Computed properties of FrK2Hg3Sb2 (R-3m)

This crystal was modelled from FrRb2Ag3Sb2 (R-3m; itself a constructed crystal) by replacing Rb by K, then replacing Ag by Hg.

Method
The geometry is from r2SCAN (VASP, 500 eV cutoff) under symmetry constraints. Values from PBEsol (VASP) and the machine-learned potential PET-MAD-S 1.6 follow a separate relaxation.

Computing times, on virtual CPUs of a shared AMD EPYC server
Method | k-points | One run
r2SCAN (VASP) | 8×8×8 | 3.9 min on 16 CPUs
PBEsol (VASP) | 8×8×8 | 3.4 min on 4 CPUs
MS1 (VASP) | 8×8×8 | 7.2 min on 4 CPUs
PET-MAD-S 1.6 | n/a | under 1 s on 1 CPU
One run is the wall time to compute the 8-atom cell from scratch, at fixed geometry with those k-points, plus any analysis of its bands, orbitals and charges, which differs between methods.

The density of states is a broadened average over interpolated bands, and can be 20% or more from the value at the Fermi level itself.

Structure
data_FrK2Hg3Sb2
_symmetry_space_group_name_H-M 'R-3m'
_symmetry_Int_Tables_number 166
_cell_length_a 6.337
_cell_length_b 6.337
_cell_length_c 24.121
_cell_angle_alpha 90
_cell_angle_beta 90
_cell_angle_gamma 120
loop_
_atom_site_label
_atom_site_fract_x
_atom_site_fract_y
_atom_site_fract_z
K1 0 0 0.4154
Hg1 0 0.5 0.5
Sb1 0 0 0.2668
Fr1 0 0 0

Stability
At 0 K, PET-MAD-S 1.6 finds it unstable, with imaginary vibration at the zone centre (down to 31i cm⁻¹).

Properties
Formation energy (eV/atom): r2SCAN gives −0.210, PBEsol gives −0.172, PET-MAD-S 1.6 gives −0.280
Volume per atom (Å³): r2SCAN gives 34.95, PBEsol gives 33.03, PET-MAD-S 1.6 gives 35.14
Density of states at E_F (states/eV per atom): r2SCAN gives 0.94, PBEsol gives 0.86

It has no band gap in r2SCAN, and the states at the Fermi level are mainly Sb p and Hg p.